Relaxed structures: amorphous SiO2/HfO2 with an oxide layer of 75% Bi and 25% Ge

Each slab has the added oxide between SiO2 below and HfO2 above. Learned potentials melted, quenched and relaxed it. DFT then relaxed only its middle, for up to 12 steps.

A slab (Bi6Ge2Hf24O109Si24), relaxed in r2SCAN:
165
Lattice="10.5 0 0 0 10.5 0 0 0 30" pbc="T T F"
O 3.78 10.468 5.425
O 1.109 0.936 5.504
O 9.047 0.356 5.715
O 6.567 9.819 5.684
O 8.426 7.992 5.843
Si 2.573 0.771 6.185
Si 8.095 9.594 6.216
Si 10.237 1.318 6.339
O 10.096 2.97 6.349
O 6.473 6.124 6.341
Si 5.128 10.182 6.349
O 3.135 2.263 6.524
O 8.878 5.301 6.588
Si 7.968 6.648 6.698
O 5.051 3.951 6.869
O 5.435 1.147 7.031
O 4.681 8.892 7.235
Si 4.541 2.48 7.32
Si 9.962 4.317 7.312
Si 5.628 5.337 7.492
O 0.673 5.413 7.591
O 2.347 10.496 7.621
O 8.275 9.634 7.829
O 10.433 0.871 7.894
O 2.32 7.533 8.01
O 4.578 6.407 8.1
Si 3.906 7.888 8.248
O 7.896 7.128 8.267
Si 0.96 6.769 8.485
O 10.276 7.886 8.473
Si 1.273 0.52 8.725
O 6.603 4.826 8.69
O 9.624 3.639 8.758
Si 8.754 8.41 8.781
O 4.354 2.448 8.926
O 1.853 1.85 9.431
O 4.13 8.48 9.728
O 1.328 6.187 9.963
O 0.971 9.964 9.957
Si 3.196 2.492 10.091
Si 9.409 4.381 10.239
Si 6.501 4.632 10.311
O 8.511 8.636 10.323
O 2.822 4.044 10.376
O 9.353 6.022 10.61
O 7.936 3.963 10.724
O 6.336 6.132 10.874
Si 2.299 5.418 11.016
O 5.549 3.589 11.079
O 10.445 3.592 11.159
Bi 5.92 1.48 11.334
O 3.777 1.585 11.287
O 3.515 6.421 11.339
Si 9.109 7.487 11.344
Si 3.848 8.003 11.252
Si 1.066 9.408 11.505
O 0.014 8.169 11.791
O 2.565 8.836 11.775
O 5.242 8.181 12.085
Si 6.328 6.951 12.282
O 1.545 5.104 12.435
O 7.908 7.442 12.437
O 0.705 0.06 12.601
Si 0.652 3.739 12.614
O 7.687 1.946 12.676
O 1.669 2.504 12.821
O 5.593 0.502 13.464
O 5.968 6.002 13.502
Si 1.549 1.076 13.584
Bi 7.869 3.995 13.596
O 2.937 0.289 13.79
O 10.05 3.787 13.778
Bi 7.657 0.605 14.411
Si 4.359 0.282 14.536
O 8.835 5.974 14.628
O 0.889 1.416 15.017
O 7.154 2.599 15.177
Bi 4.718 5.833 15.449
O 6.949 8.129 15.42
O 4.562 9.439 15.412
O 4.347 1.522 15.56
Si 7.756 6.727 15.625
O 6.713 5.519 15.985
Bi 10.457 5.561 16.172
O 9.262 0.821 16.356
Ge 0.063 1.996 16.492
O 6.63 0.197 16.613
O 9.715 3.593 16.634
Hf 5.728 2.405 16.657
O 4.519 4.013 16.711
Ge 5.799 8.925 16.69
O 8.92 7.043 16.76
O 4.745 7.378 16.904
O 1.356 2.047 17.685
Bi 2.979 0.182 17.777
Hf 8.322 0.178 18.08
O 7.135 2.407 18.146
O 7.155 8.74 18.101
O 2.358 5.626 18.236
O 2.033 8.73 18.198
O 4.733 9.331 18.319
O 4.542 2.045 18.419
O 10.132 5.541 18.407
O 7.626 5.511 18.588
O 9.684 9.178 18.572
O 9.537 1.844 18.738
Hf 3.631 3.982 18.685
Hf 3.498 7.331 18.749
Hf 8.681 3.757 18.838
O 4.784 5.609 18.802
Hf 8.678 7.307 18.833
O 2.033 0.36 19.679
O 7.278 0.328 19.8
Hf 0.7 1.928 19.924
O 2.014 3.661 19.884
Hf 0.997 5.521 19.939
Hf 0.795 9.064 19.924
Hf 5.994 1.992 20.003
Hf 6.021 9.145 20.005
Hf 6.275 5.534 20.088
O 2.043 7.259 20.228
O 7.3 3.697 20.318
O 7.263 7.389 20.278
O 4.76 3.733 20.429
O 10.032 3.834 20.397
O 10.039 7.271 20.381
O 4.709 7.531 20.409
O 4.877 0.313 20.547
O 10.213 0.24 20.576
O 0.711 2.051 22.115
O 5.963 2.051 22.12
O 0.714 5.547 22.113
O 5.963 5.553 22.121
O 0.713 9.048 22.115
O 5.966 9.048 22.119
O 3.438 2.054 22.317
O 8.684 2.052 22.308
O 3.436 5.555 22.315
O 8.686 5.555 22.308
O 3.436 9.056 22.317
O 8.688 9.052 22.309
Hf 4.552 0.304 22.608
Hf 9.801 0.304 22.597
Hf 4.552 3.806 22.605
Hf 9.8 3.803 22.595
Hf 4.55 7.306 22.607
Hf 9.802 7.303 22.596
Hf 1.965 2.053 23.701
Hf 7.218 2.051 23.703
Hf 1.964 5.551 23.701
Hf 7.219 5.553 23.702
Hf 7.22 9.05 23.703
Hf 1.963 9.052 23.702
O 0.672 0.303 24.07
O 3.111 0.304 24.132
O 5.926 0.302 24.077
O 8.367 0.302 24.124
O 0.671 3.804 24.069
O 3.112 3.803 24.129
O 5.924 3.805 24.078
O 8.365 3.803 24.121
O 0.67 7.303 24.07
O 3.11 7.303 24.13
O 5.924 7.308 24.077
O 8.367 7.301 24.126

A slab (Bi6Ge2Hf24O109Si24), relaxed in r2SCAN:
165
Lattice="10.5 0 0 0 10.5 0 0 0 30" pbc="T T F"
O 0.8 4.905 5.419
O 2.121 7.28 5.403
O 3.674 9.359 5.708
O 4.831 1.484 5.812
O 0.813 2.128 5.764
O 10.127 7.461 5.774
O 3.021 3.514 5.879
Si 0.868 6.426 5.986
O 6.137 9.443 6.043
Si 1.425 3.586 6.167
O 0.05 10.174 6.177
Si 4.831 10.38 6.286
Si 3.241 7.932 6.374
Si 4.372 2.923 6.568
O 5.405 4.219 6.552
O 4.287 6.705 6.559
Si 9.913 8.779 6.727
O 6.742 6.724 6.795
Si 0.687 0.964 6.914
Si 6.857 8.357 7.039
O 8.355 8.876 6.957
Si 5.452 5.758 7.166
O 1.055 6.288 7.605
O 2.126 0.716 7.656
O 1.073 3.748 7.742
O 2.691 8.242 7.892
O 4.603 10.493 7.879
O 10.264 1.556 8.137
O 4.023 2.496 8.111
O 0.096 8.623 8.189
Si 3.498 0.993 8.509
Si 1.317 7.613 8.495
O 6.269 8.581 8.525
O 5.309 5.519 8.772
Si 0.381 2.865 8.897
O 9.701 3.702 9.613
O 2.751 5.03 9.869
O 1.478 2.406 9.992
Si 4.385 5.223 10.033
O 3.498 0.734 10.087
O 1.475 7.306 10.084
Si 6.755 8.572 10.06
O 7.296 7.061 10.397
O 8.019 9.574 10.352
O 5.144 4.127 10.916
Si 2.361 6.26 10.927
O 4.035 6.542 11.066
O 5.541 8.89 11.085
Si 9.434 3.959 11.195
O 9.231 5.552 11.438
Si 1.604 2.645 11.587
O 8.19 3.082 11.698
Si 8.116 6.671 11.75
O 10.326 10.004 11.722
Si 8.76 9.599 11.814
Bi 4.247 10.434 11.829
O 0.339 3.584 11.938
O 2.968 3.352 12.076
Si 4.568 3.468 12.294
O 2.414 9.288 12.256
O 1.655 1.258 12.399
O 1.769 5.971 12.392
O 8.735 8.049 12.353
Si 1.151 10.223 12.622
O 5.282 2.1 12.66
O 7.932 0.081 12.791
O 7.073 6.065 12.828
Bi 5.192 6.781 13.208
Bi 7.666 2.058 13.421
O 4.773 4.633 13.462
O 9.722 2.255 14.023
Si 1.551 5.688 13.999
O 0.79 10.129 14.211
O 1.258 4.12 14.465
O 0.195 6.403 14.543
O 2.9 6.202 14.773
Si 0.153 3.037 15.032
O 5.747 6.325 15.341
Si 0.913 0.301 15.672
Bi 4.388 4.674 15.738
O 1.099 1.917 15.764
O 9.611 3.838 16.102
O 6.384 3.601 16.167
O 9.99 0.026 16.446
Hf 10.088 5.962 16.36
O 2.234 10.175 16.401
O 7.838 8.48 16.486
Hf 6.331 7.279 17.008
O 0.053 7.841 17.024
O 5.007 8.829 16.951
Bi 2.838 8.293 17.055
Ge 9.341 9.075 17.116
Hf 7.829 3.528 17.34
O 1.124 5.397 17.351
O 8.251 5.755 17.436
O 4.603 6.063 17.573
O 7.576 1.654 18.109
Bi 4.944 0.358 18.214
O 9.029 9.345 18.85
O 3.376 9.502 18.891
O 6.743 4.276 19.031
O 6.496 7.021 19.1
O 9.795 4.164 19.241
O 2.987 4.317 19.202
Hf 1.141 5.384 19.319
O 6.548 10.048 19.3
Ge 8.198 0.572 19.48
Hf 4.441 5.809 19.53
O 9.882 1.105 19.573
O 2.594 6.886 19.596
Hf 8.271 5.787 19.652
O 10.191 6.788 19.718
O 4.74 2.031 20.08
O 1.435 1.938 20.702
Hf 10.072 2.727 20.686
Hf 3.016 3.004 20.728
Hf 6.404 3.147 20.687
Hf 6.41 8.485 20.709
Hf 3.082 8.616 20.705
Hf 9.793 8.555 20.666
O 7.929 1.903 20.787
O 4.715 7.286 20.872
O 8.111 7.314 20.993
O 4.755 4.479 21.146
O 1.164 9.252 21.087
O 1.205 4.448 21.163
O 8.04 4.53 21.211
O 4.699 9.744 21.235
O 8.202 9.826 21.156
O 2.933 3.291 22.811
O 6.43 3.292 22.813
O 9.931 3.287 22.815
O 2.932 8.539 22.827
O 6.43 8.54 22.827
O 9.931 8.536 22.825
O 2.932 0.565 23.014
O 6.435 0.565 23.016
O 9.932 0.559 23.019
O 2.932 5.817 23.011
O 6.437 5.817 23.016
O 9.934 5.815 23.012
Hf 1.183 4.702 23.297
Hf 4.683 4.705 23.297
Hf 8.185 4.703 23.3
Hf 1.184 9.95 23.31
Hf 4.683 9.952 23.31
Hf 8.181 9.95 23.312
Hf 2.934 2.041 24.396
Hf 6.433 2.04 24.397
Hf 9.934 2.036 24.398
Hf 2.933 7.284 24.406
Hf 6.435 7.286 24.408
Hf 9.934 7.283 24.406
O 1.183 0.892 24.828
O 4.683 0.894 24.827
O 8.183 0.891 24.832
O 1.185 3.331 24.767
O 4.679 3.333 24.767
O 8.179 3.329 24.769
O 1.182 6.137 24.827
O 4.683 6.138 24.826
O 8.188 6.136 24.83
O 1.183 8.578 24.782
O 4.681 8.578 24.782
O 8.178 8.577 24.783

A slab (Bi6Ge2Hf24O109Si24), relaxed in r2SCAN:
165
Lattice="10.5 0 0 0 10.5 0 0 0 30" pbc="T T F"
O 8.537 1.519 5.478
O 7.627 9.33 5.514
O 7.318 6.586 5.58
O 9.685 7.836 5.71
O 0.241 3.421 5.821
O 8.149 4.062 5.753
O 1.026 5.926 5.984
Si 9.214 2.897 6.137
O 5.529 4.662 6.125
Si 8.112 7.9 6.144
Si 7.677 0.293 6.209
Si 7.079 5.138 6.314
O 2.837 4.144 6.372
O 6.146 0.677 6.642
Si 1.261 4.443 6.622
Si 0.442 7.311 6.563
O 1.574 8.473 6.829
Si 4.309 4.074 7.051
O 4.557 2.524 7.363
O 8.451 0.153 7.626
O 9.367 2.627 7.735
O 7.882 7.853 7.765
O 7.405 5.312 7.906
Si 5.653 1.527 7.961
O 10.353 6.924 8.014
O 3.285 7.091 8.126
O 0.984 4.418 8.242
Si 2.449 8.462 8.212
Si 8.473 1.536 8.495
O 4.376 4.827 8.485
O 7.002 2.208 8.565
O 3.362 9.729 8.56
Si 7.291 6.694 8.754
O 5.745 7.101 8.903
Si 4.351 6.326 9.061
O 5.134 0.788 9.283
Si 0.193 7.42 9.534
O 1.458 8.41 9.482
O 9.209 1.057 9.831
Si 0.807 4.526 9.886
Si 3.89 10.486 9.876
O 7.896 6.354 10.187
O 0.567 6.068 10.311
O 9.609 8.276 10.355
O 2.724 0.944 10.458
O 3.812 6.413 10.545
O 2.174 4.036 10.62
O 10.101 3.781 10.748
O 4.431 9.544 11.086
Si 9.363 0.949 11.417
O 0.435 1.06 11.838
Si 7.546 6.264 11.767
Si 2.047 1.034 11.931
Si 9.383 8.56 11.94
O 8.481 2.181 11.999
Si 4.371 6.332 12.048
O 5.973 6.365 12.026
O 8.764 10.073 12.015
Si 9.199 3.632 12.123
Si 2.578 4.004 12.2
O 8.147 4.854 12.282
O 3.953 4.825 12.517
O 8.251 7.521 12.491
O 2.581 2.426 12.628
Si 3.913 9.291 12.617
O 3.648 7.65 12.725
O 0.179 8.45 12.844
O 2.551 10.216 12.754
O 1.517 4.847 13.095
O 9.883 3.414 13.599
O 4.886 9.707 13.814
Bi 1.316 7.492 14.399
Ge 0.55 4.339 14.49
O 5.455 7.143 14.756
O 10.472 5.811 15.177
Bi 8.769 9.977 15.306
O 3.488 5.418 15.508
O 1.51 3.414 15.642
O 2.834 8.78 15.634
O 0.097 8.643 15.749
Hf 4.917 8.929 15.667
Si 4.976 6.061 15.843
O 6.789 9.793 16.012
O 6.034 4.856 16.08
Bi 8.073 5.381 16.394
Ge 2.819 4.163 16.548
Bi 5.817 1.653 16.741
O 8.875 3.578 16.837
Bi 1.452 9.902 16.942
O 4.451 0.086 17.011
O 9.548 0.245 16.985
O 4.091 3.029 16.97
O 4.739 7.15 17.069
O 2.605 4.767 18.185
O 7.802 5.301 18.547
O 7.977 1.723 18.725
O 2.877 8.895 18.671
O 0.344 9.126 18.723
O 5.42 1.819 18.832
O 8.125 8.992 18.844
O 0.084 1.864 18.912
Hf 9.241 3.453 18.881
O 10.498 5.087 18.882
O 2.863 1.71 18.976
O 5.077 5.28 19.032
Bi 9.321 7.114 18.97
O 5.384 8.862 19.021
Hf 9.276 0.152 19.115
Hf 4.222 7.179 19.081
Hf 4.071 0.036 19.224
Hf 4.014 3.466 19.172
O 2.552 6.886 20.204
Hf 6.645 5.298 20.349
Hf 1.417 1.793 20.431
Hf 6.787 1.831 20.432
Hf 1.307 5.202 20.373
Hf 1.507 8.794 20.375
Hf 6.812 8.866 20.425
O 7.871 3.611 20.457
O 7.827 7.014 20.529
O 2.596 3.643 20.589
O 7.902 0.133 20.725
O 2.63 10.45 20.699
O 0.087 0.044 20.828
O 5.35 0.15 20.835
O 5.332 3.474 20.828
O 0.104 7.117 20.799
O 5.331 7.081 20.836
O 0.077 3.502 20.892
O 1.231 1.799 22.524
O 6.479 1.803 22.504
O 1.229 5.303 22.527
O 6.477 5.308 22.506
O 1.231 8.806 22.526
O 6.476 8.814 22.502
O 3.949 1.806 22.708
O 9.204 1.8 22.712
O 3.947 5.307 22.704
O 9.204 5.304 22.714
O 3.947 8.807 22.706
O 9.203 8.803 22.71
Hf 5.066 0.057 22.986
Hf 10.321 0.052 23.006
Hf 5.065 3.557 22.987
Hf 10.319 3.552 23.009
Hf 5.064 7.058 22.985
Hf 10.32 7.055 23.009
Hf 2.486 1.803 24.106
Hf 7.726 1.802 24.093
Hf 2.486 5.304 24.107
Hf 7.727 5.305 24.093
Hf 2.486 8.805 24.107
Hf 7.727 8.806 24.091
O 1.19 0.056 24.483
O 3.635 0.053 24.524
O 6.434 0.061 24.463
O 8.876 0.051 24.525
O 1.189 3.554 24.483
O 3.633 3.556 24.521
O 6.433 3.559 24.46
O 8.873 3.552 24.524
O 1.19 7.056 24.484
O 3.634 7.054 24.523
O 6.434 7.064 24.456
O 8.874 7.055 24.526

A slab (Bi6Ge2Hf24O109Si24), relaxed in r2SCAN:
165
Lattice="10.5 0 0 0 10.5 0 0 0 29" pbc="T T F"
O 0.289 7.352 5.045
O 8.168 8.371 5.044
O 7.539 0.433 5.204
O 5.524 9.154 5.175
O 8.546 5.795 5.253
O 2.95 8.216 5.25
O 7.878 3.098 5.579
Si 9.219 7.242 5.578
Si 7.068 9.426 5.646
O 3.415 0.221 5.906
Si 4.06 9.236 5.905
O 9.895 1.526 5.973
O 10.325 4.081 5.95
Si 1.636 7.568 5.972
Si 8.265 1.59 6.081
O 1.94 2.366 6.099
Si 8.732 4.411 6.072
Si 0.412 2.685 6.515
O 2.099 6.208 6.745
Si 2.875 1.327 6.95
O 9.375 7.399 7.196
O 1.203 8.597 7.162
O 7.112 9.356 7.277
O 4.313 8.902 7.456
O 4.19 2.051 7.596
O 8.316 4.594 7.616
O 7.849 1.303 7.66
O 9.588 9.929 7.909
Si 10.303 8.498 7.959
O 1.874 0.763 8.14
O 0.317 2.795 8.144
O 5.764 4.244 8.145
O 3.12 4.274 8.17
Si 2.657 5.803 8.219
Si 8.041 10.284 8.245
Si 4.426 3.384 8.498
O 3.954 6.67 8.675
Si 7.219 4.553 8.788
Si 4.229 8.249 8.94
Si 1.035 1.743 9.157
O 1.375 5.848 9.212
O 7.311 6.05 9.438
O 0.004 8.095 9.496
O 5.595 8.451 9.764
O 7.599 10.119 9.768
O 3.038 8.755 9.928
O 7.56 3.553 10.033
O 0.059 0.905 10.134
O 4.526 3.071 10.067
O 1.983 2.593 10.167
Si 0.528 6.752 10.229
Si 6.744 9.092 10.689
O 9.686 6.032 10.78
Si 8.081 6.366 10.82
Si 3.357 2.462 11.033
O 7.775 7.903 11.197
O 3.743 0.945 11.38
O 1.522 7.144 11.434
Si 2.399 8.536 11.413
Si 0.272 0.397 11.679
Si 7.596 3.711 11.67
O 1.334 9.685 11.722
O 7.53 5.351 11.962
O 6.293 9.771 12.068
O 8.921 3.052 12.271
O 3.268 3.44 12.348
O 9.354 10.46 12.293
O 6.249 3.173 12.402
O 0.97 1.547 12.583
O 3.522 8.35 12.562
Bi 0.368 3.491 12.883
Bi 5.088 0.818 13.038
Bi 4.866 4.548 13.266
Bi 8.416 9.327 13.711
Si 3.414 8.686 14.184
O 3.701 10.284 14.311
O 6.921 0.122 14.472
O 1.878 8.378 14.625
O 0.192 2.781 14.835
O 4.681 3.425 14.927
O 4.422 7.808 15.082
O 9.695 10.264 15.382
Bi 1.419 0.872 15.523
O 7.761 2.625 15.587
O 9.055 5.166 15.757
Ge 6.963 1.162 15.87
O 6.739 6.765 15.982
O 8.888 8.14 16.132
O 2.48 2.493 16.424
Hf 9.511 3.273 16.382
Ge 8.334 6.502 16.57
Bi 1.31 7.802 16.573
O 5.419 1.358 16.692
Si 9.016 9.653 16.754
Hf 4.324 3.24 16.905
Hf 5.068 7.269 16.94
O 7.765 0.153 17.086
O 2.111 9.648 17.218
O 0.147 1.507 17.319
O 5.166 5.041 17.252
O 3.002 6.771 17.331
O 0.267 4.205 17.666
O 5.534 9.158 17.943
O 9.07 6.439 18.213
O 9.62 9.517 18.246
O 8.608 2.814 18.305
Hf 1.75 2.583 18.416
O 2.876 4.16 18.378
O 3.329 1.234 18.604
O 5.511 2.877 18.714
O 6.09 6.766 18.697
Hf 5.575 0.86 18.789
Hf 9.427 1.092 19.21
Hf 5.878 4.804 19.204
O 1.151 7.999 19.189
Hf 2.504 9.723 19.227
Hf 9.628 4.318 19.326
Hf 2.527 6.271 19.325
Hf 9.594 7.762 19.629
O 3.672 7.968 19.574
O 7.478 0.604 19.746
O 0.228 2.703 19.794
Hf 5.803 8.362 19.836
O 0.77 0.127 19.926
O 7.746 4.959 19.99
O 0.604 5.607 19.984
O 7.805 8.376 20.015
O 4.495 10.214 20.049
O 4.22 5.402 20.066
O 2.449 1.528 21.61
O 5.945 1.525 21.608
O 9.448 1.523 21.608
O 2.441 6.776 21.604
O 5.948 6.773 21.606
O 9.45 6.773 21.606
O 2.446 4.25 21.799
O 5.948 4.248 21.799
O 9.448 4.245 21.795
O 2.448 9.502 21.8
O 5.947 9.498 21.798
O 9.448 9.497 21.797
Hf 0.698 0.118 22.091
Hf 4.198 0.118 22.092
Hf 7.698 0.115 22.09
Hf 0.696 5.367 22.088
Hf 4.197 5.365 22.087
Hf 7.699 5.365 22.088
Hf 2.447 2.782 23.192
Hf 5.947 2.78 23.191
Hf 9.448 2.781 23.19
Hf 2.446 8.03 23.188
Hf 5.947 8.03 23.188
Hf 9.448 8.03 23.189
O 0.698 1.49 23.563
O 4.198 1.491 23.564
O 7.697 1.489 23.56
O 0.695 3.932 23.617
O 4.197 3.932 23.617
O 7.699 3.931 23.618
O 0.697 6.739 23.562
O 4.193 6.74 23.555
O 7.699 6.739 23.558
O 0.696 9.181 23.618
O 4.198 9.18 23.617
O 7.696 9.18 23.617

A slab (Bi6Ge2Hf24O109Si24), relaxed in r2SCAN:
165
Lattice="10.5 0 0 0 10.5 0 0 0 30" pbc="T T F"
O 8.62 4.161 5.462
O 0.747 5.16 5.62
O 5.714 4.137 5.654
O 2.702 7.331 5.747
O 5.277 7.773 5.934
O 3.892 2.138 6.082
Si 7.195 4.681 6.132
O 7.341 6.293 6.071
Si 10.064 4.243 6.281
Si 2.022 5.938 6.337
O 3.81 9.864 6.259
O 3.202 4.806 6.37
Si 4.367 3.67 6.505
Si 3.845 8.242 6.502
O 0.061 2.708 6.631
O 7.486 8.92 6.72
Si 6.628 7.547 6.787
O 9.301 0.423 6.9
Si 3.911 0.792 7.04
O 9.757 8.275 7.633
Si 8.727 9.537 7.551
O 7.202 4.192 7.67
O 9.688 4.899 7.733
O 1.394 6.51 7.719
Si 9.943 1.676 7.755
O 5.21 1.019 8.036
O 2.667 0.768 8.05
O 4.679 3.568 8.094
O 3.847 7.892 8.105
O 6.277 7.185 8.354
Si 0.535 7.675 8.44
Si 8.517 4.153 8.59
O 8.979 2.593 8.706
O 1.433 8.998 8.683
O 0.371 0.977 8.886
Si 5.148 2.332 9.022
O 8.257 10.079 9.002
Si 1.675 0.043 9.087
Si 4.896 7.31 9.212
O 6.516 2.66 9.823
O 8.233 5.013 9.875
O 4.136 6.042 9.948
O 0.036 7.1 9.857
O 4.04 2.08 10.167
O 2.193 0.026 10.614
O 5.388 8.11 10.56
Si 8.357 10.079 10.593
O 7.854 8.609 11.016
O 9.896 10.06 11.077
O 7.657 0.875 11.325
Si 0.404 6.623 11.347
Si 6.947 2.343 11.362
Si 3.487 5.701 11.438
O 1.861 5.939 11.386
Si 8.232 5.134 11.47
Si 6.588 7.809 11.622
Si 4.053 2.554 11.713
O 3.675 4.112 11.767
O 9.729 5.622 11.848
O 7.074 6.237 11.827
O 7.881 3.576 11.942
Si 2.468 0.117 12.217
O 5.588 2.331 12.259
O 0.452 7.926 12.341
O 2.998 1.64 12.524
Si 10.341 9.429 12.5
O 4.138 6.492 12.673
O 3.47 9.497 12.748
O 1.02 10.425 13.002
O 6.425 8.525 13.072
O 9.059 9.407 13.49
Si 7.633 8.835 14.144
Bi 3.07 7.933 14.152
O 9.381 4.631 14.312
Bi 9.902 2.606 14.415
Bi 5.463 5.081 14.808
O 7.892 7.538 15.027
O 7.169 10.061 15.126
O 8.025 2.641 15.425
O 4.515 6.779 15.581
O 1.333 8.903 15.705
O 4.248 3.719 15.809
O 3.887 9.318 15.792
Hf 8.872 4.729 16.182
O 9.837 0.683 16.329
Bi 9.795 8.546 16.338
O 10.469 3.267 16.38
Hf 7.819 0.952 16.502
O 6.879 5.269 16.489
O 2.601 1.032 16.57
Bi 5.702 8.568 16.698
O 9.839 6.296 16.869
Ge 2.434 9.699 16.882
O 5.801 1.323 17.044
Hf 4.059 2.414 17.266
Hf 0.727 1.645 17.572
O 2.604 8.284 18.047
O 7.729 9.792 18.032
O 2.229 2.967 18.201
Bi 3.151 6.16 18.215
O 1.297 10.312 18.27
O 8.012 1.782 18.397
O 5.116 4.061 18.402
O 8.48 4.497 18.41
O 10.151 8.28 18.413
O 4.9 9.731 18.411
Hf 6.596 5.529 18.523
O 5.282 7.073 18.593
O 1.205 5.418 18.814
Hf 6.255 0.735 19.042
Hf 9.832 6.177 19.012
O 7.891 6.992 19.209
O 4.451 1.83 19.331
O 10.458 2.319 19.354
Hf 8.569 8.841 19.847
Hf 8.523 3.063 19.89
Hf 1.415 3.732 19.893
Hf 1.262 8.792 19.855
Hf 4.499 8.54 20.002
O 3.025 7.149 20.131
Ge 5.051 3.358 20.158
O 6.637 2.237 20.405
O 3.357 4.276 20.387
O 6.504 4.697 20.398
O 6.649 9.712 20.422
O 10.132 10.003 20.436
O 10.018 4.571 20.453
O 10.256 7.393 20.518
O 3.046 9.8 20.46
O 1.399 3.438 22.06
O 4.897 3.443 22.058
O 8.405 3.438 22.06
O 1.402 8.687 22.068
O 4.901 8.691 22.066
O 8.41 8.686 22.069
O 1.397 0.715 22.263
O 4.899 0.717 22.257
O 8.402 0.713 22.262
O 1.4 5.965 22.261
O 4.902 5.97 22.253
O 8.402 5.966 22.258
Hf 3.151 4.855 22.541
Hf 6.65 4.856 22.541
Hf 10.151 4.853 22.546
Hf 6.649 10.104 22.55
Hf 3.148 10.103 22.55
Hf 10.151 10.101 22.554
Hf 1.398 2.192 23.648
Hf 4.898 2.193 23.642
Hf 8.4 2.19 23.646
Hf 4.903 7.439 23.648
Hf 1.401 7.438 23.652
Hf 8.404 7.437 23.651
O 3.148 3.488 24.016
O 6.647 3.486 24.012
O 10.149 3.486 24.021
O 3.15 8.735 24.024
O 6.652 8.735 24.021
O 10.154 8.733 24.031
O 3.149 1.047 24.072
O 6.647 1.046 24.07
O 10.148 1.045 24.076
O 3.155 6.293 24.07
O 6.651 6.293 24.069
O 10.15 6.291 24.074
